Relaxed structures from a DFT study of N on O's site in a stack of amorphous SiO2 between Ru(0001) electrodes with 1.1 more O per nm²

They can include metastable forms and reference structures, such as a clean host or a free molecule. Learned potentials proposed many of the starting structures, and made any amorphous part.

A periodic cell (NO73Ru75Si36, net moment 1.8 μB), relaxed in HSE06:
185
Lattice="9.7515 0 0 0.3751 9.7442 0 0.5397 -0.2174 29.5115" pbc="T T T"
Ru 2.278 1.191 0.019
Ru 0.383 3.197 0.025
Ru 3.075 3.852 0.043
Ru 8.332 5.045 0.029
Ru 3.742 6.351 0.046
Ru 9.457 0.504 0.064
Ru 7.574 2.544 0.052
Ru 5.7 4.457 0.056
Ru 1.26 5.752 0.071
Ru 6.476 7.041 0.07
Ru 9.068 7.713 0.073
Ru 1.961 8.377 0.13
Ru 4.576 8.93 0.07
Ru 7.202 9.615 0.095
Ru 6.438 1.433 2.042
Ru 1.939 2.725 2.034
Ru 4.57 3.363 2.047
Ru 1.185 0.139 2.107
Ru 3.818 0.767 2.052
Ru 9.078 2.06 2.081
Ru 7.181 4.024 2.075
Ru 9.813 4.664 2.078
Ru 2.695 5.309 2.103
Ru 5.326 5.964 2.065
Ru 7.941 6.613 2.086
Ru 0.781 7.243 2.124
Ru 3.465 7.905 2.119
Ru 6.082 8.561 2.099
Ru 8.708 9.214 2.091
Ru 9.448 0.573 4.199
Ru 2.347 1.221 4.191
Ru 4.959 1.858 4.18
Ru 7.578 2.498 4.206
Ru 0.456 3.152 4.205
Ru 3.08 3.797 4.193
Ru 5.697 4.455 4.202
Ru 8.332 5.101 4.207
Ru 1.199 5.747 4.208
Ru 3.845 6.392 4.203
Ru 6.45 7.046 4.212
Ru 9.093 7.694 4.218
Ru 1.946 8.343 4.202
Ru 4.588 9.015 4.194
Ru 7.199 9.664 4.208
Ru 1.202 0.119 6.309
Ru 3.838 0.763 6.313
Ru 9.083 2.075 6.316
Ru 1.944 2.728 6.31
Ru 4.578 3.365 6.332
Ru 7.198 4.015 6.318
Ru 9.82 4.661 6.333
Ru 2.703 5.315 6.34
Ru 5.319 5.964 6.328
Ru 7.963 6.595 6.303
Ru 0.846 7.27 6.314
Ru 3.456 7.928 6.322
Ru 6.058 8.572 6.308
Ru 8.721 9.227 6.307
Ru 6.443 1.428 6.354
Ru 9.481 0.568 8.337
Ru 2.329 1.21 8.34
Ru 3.061 3.817 8.342
Ru 3.79 6.395 8.345
Ru 6.528 7.11 8.335
Ru 9.03 7.738 8.315
Ru 1.988 8.371 8.35
Ru 7.236 9.642 8.35
Ru 4.955 1.879 8.351
Ru 7.572 2.487 8.358
Ru 0.499 3.158 8.354
Ru 5.67 4.422 8.364
Ru 8.308 5.08 8.387
Ru 1.256 5.734 8.356
Ru 4.537 9 8.357
O 7.79 7.831 9.964
O 8.073 5.235 10.304
Si 8.079 6.646 11.114
O 9.541 6.872 11.768
O 6.84 6.727 12.123
O 5.474 8.925 12.577
O 2.663 0.517 12.831
O 1.84 5.611 12.943
O 4.301 6.48 12.869
Si 5.65 7.345 13.032
Si 0.725 6.783 13.114
O 1.462 8.208 13.311
Si 4.176 0.21 13.434
Si 3.271 5.584 13.822
O 4.931 1.576 13.861
O 4.029 4.107 13.89
Si 2.367 9.303 14.036
O 9.387 6.659 14.303
O 6.15 7.292 14.548
O 3.886 9.011 14.622
O 10.117 2.675 14.705
O 7.932 4.38 14.713
Si 4.343 2.806 14.794
O 1.179 0.327 15.201
N 2.86 6.202 15.278
O 2.952 2.257 15.374
Si 8.657 5.747 15.388
Si 9.003 3.47 15.547
Si 1.439 1.869 15.634
O 5.339 3.014 16.072
Si 6.236 7.224 16.148
O 9.71 4.813 16.208
O 7.688 6.536 16.387
O 6.301 8.723 16.741
O 8.487 2.484 16.751
Si 3.392 6.542 16.775
O 5.054 6.395 16.862
O 1.185 2.269 17.197
O 3.116 8.092 17.257
Si 5.616 2.72 17.649
O 6.296 1.27 17.911
Si 9.552 2.553 18.012
O 2.692 5.7 18.024
Si 6.234 9.488 18.151
O 4.202 2.8 18.436
O 6.582 3.798 18.36
O 9.197 3.976 18.727
Si 3.449 8.629 18.727
O 4.749 9.563 18.762
O 9.626 1.497 19.243
O 7.124 8.681 19.231
O 2.217 9.523 19.209
Si 7.732 4.418 19.285
O 7.423 5.999 19.329
Si 2.849 5.988 19.611
O 3.727 7.358 19.723
Si 3.658 3.075 19.919
Si 1.231 1.015 20.01
O 2.271 2.261 20.143
Si 7.577 7.41 20.089
O 3.478 4.646 20.237
O 9.137 7.605 20.388
O 1.574 6.303 20.56
O 7.743 3.849 20.817
O 4.796 2.647 21.018
Si 10.088 6.824 21.42
O 0.855 0.429 21.461
O 6.793 7.297 21.522
O 9.385 5.52 22.09
Si 8.509 4.17 22.188
O 3.572 1.074 22.59
Si 4.658 2.269 22.559
O 10.302 7.897 22.624
O 9.422 2.933 22.736
Si 1.294 9.326 22.817
Si 6.701 7.892 23.008
O 7.752 9.147 23.134
O 5.966 1.631 23.259
O 7.364 4.358 23.314
O 5.235 8.523 23.261
O 2.701 8.748 23.363
O 4.168 3.526 23.471
Si 4.051 9.547 23.57
O 0.53 0.703 23.951
Si 6.942 0.646 24.077
Si 9.511 2.115 24.135
O 6.942 6.771 24.165
Si 7.083 5.225 24.629
O 8.061 1.631 24.66
Si 4.24 4.13 24.959
O 3.804 0.472 25.054
O 3.276 5.394 25.174
O 6.302 -0.145 25.333
O 10.091 3.112 25.294
O 5.734 4.628 25.313
O 8.254 5.019 25.728
O 3.702 2.976 26.012
Si 3.848 1.422 26.337
Si 9.621 4.34 26.273
O 0.956 5.552 26.299
Si 2.492 6.035 26.433
O 2.723 7.66 26.387
Si 6.354 9.538 26.89
O 5.286 1.29 27.178
O 2.752 0.625 27.288
O 5.057 8.567 27.326
Si 3.34 8.667 27.525
O 7.684 9.151 27.648
O 9.431 3.758 27.798
O 3.067 5.462 27.866
Ru 5.457 1.647 29.504
